Relaxed structures: ZnS0.25Se0.625Te0.125/ZnSe on GaAs(001)

Each layer is strained to the substrate's lattice, and an alloy is one quasirandom cell.

A superlattice of the two layers (S7Se37Te4Zn48), relaxed in r2SCAN:
96
Lattice="7.9917 0 0 0 7.9917 0 0 0 33.7588" pbc="T T T"
Zn 4.097 3.959 0.59
Zn 7.894 4.01 0.617
Zn 4.007 0.04 0.791
Zn 7.983 0.016 0.801
S 2.004 0.049 2.08
S 5.985 0.043 2.095
Te 2.009 3.965 2.084
Se 5.984 3.965 2.121
Zn 5.906 6.08 3.384
Zn 2.085 6.155 3.432
Zn 6.033 1.918 3.538
Zn 1.918 1.857 3.588
S 7.971 1.949 4.923
Se 3.984 1.963 4.916
Se 3.999 6.043 4.918
Te 7.983 6.031 4.914
Zn 7.982 3.847 6.303
Zn 3.973 3.995 6.287
Zn 3.92 0.016 6.376
Zn 0.039 0.139 6.407
S 1.987 0.034 7.723
Se 5.97 0.025 7.707
Se 1.986 3.984 7.726
Se 5.974 3.979 7.716
Zn 1.991 1.941 9.092
Zn 5.969 1.979 9.122
Zn 5.983 6.02 9.09
Zn 1.973 6.077 9.059
Se 3.98 1.951 10.499
Se 7.976 1.962 10.504
Se 3.98 6.05 10.498
Se 7.975 6.062 10.498
Zn 4.062 3.985 11.805
Zn 7.91 4.017 11.814
Zn 3.982 0.026 12.001
Zn 7.973 0.017 12.011
S 1.989 0.047 13.3
S 5.973 0.039 13.292
Te 1.995 3.988 13.325
Se 5.98 3.976 13.293
Zn 5.91 6.073 14.577
Zn 6.04 1.933 14.71
Zn 2.08 6.179 14.683
Zn 1.921 1.857 14.799
S 7.957 1.947 16.117
Se 4.008 1.962 16.11
Se 4.022 6.039 16.131
Te 7.963 6.025 16.138
Zn 7.987 3.83 17.518
Zn 4 3.985 17.493
Zn 4.023 0.019 17.574
Zn 7.963 0.145 17.609
Se 2.005 3.959 18.924
Se 5.989 3.963 18.938
Se 2.006 0.028 18.967
Se 5.985 0.03 19.018
Zn 1.99 5.977 20.321
Zn 2.025 2.006 20.393
Zn 5.972 2.021 20.417
Zn 6.017 5.969 20.35
Se 3.998 5.983 21.743
Se 0.01 1.992 21.783
Se 3.994 2 21.822
Se 0.015 5.975 21.765
Zn 0.018 3.985 23.187
Zn 4.01 4.017 23.192
Zn 0.019 7.973 23.18
Zn 4.014 7.963 23.184
Se 2.012 3.986 24.595
Se 6.011 3.986 24.595
Se 2.015 7.972 24.596
Se 6.012 7.971 24.595
Zn 2.017 1.984 25.999
Zn 6.012 1.983 26.002
Zn 2.016 5.973 26.004
Zn 6.013 5.975 26.009
Se 0.021 1.993 27.414
Se 4.01 1.995 27.414
Se 0.02 5.969 27.413
Se 4.009 5.972 27.415
Zn 0.02 3.985 28.844
Zn 4.009 3.984 28.845
Zn 0.025 7.972 28.803
Zn 3.99 7.979 28.805
Se 2.006 7.983 30.229
Se 6.005 7.982 30.18
Se 2.012 4.001 30.268
Se 6.01 3.998 30.253
Zn 1.99 1.981 31.649
Zn 6.016 1.959 31.608
Zn 5.997 6.029 31.63
Zn 2.016 6.011 31.679
Se 4.023 1.944 33.009
Se 7.976 1.962 33.051
Se 4.027 6.042 33.079
Se 7.978 6.053 33.061
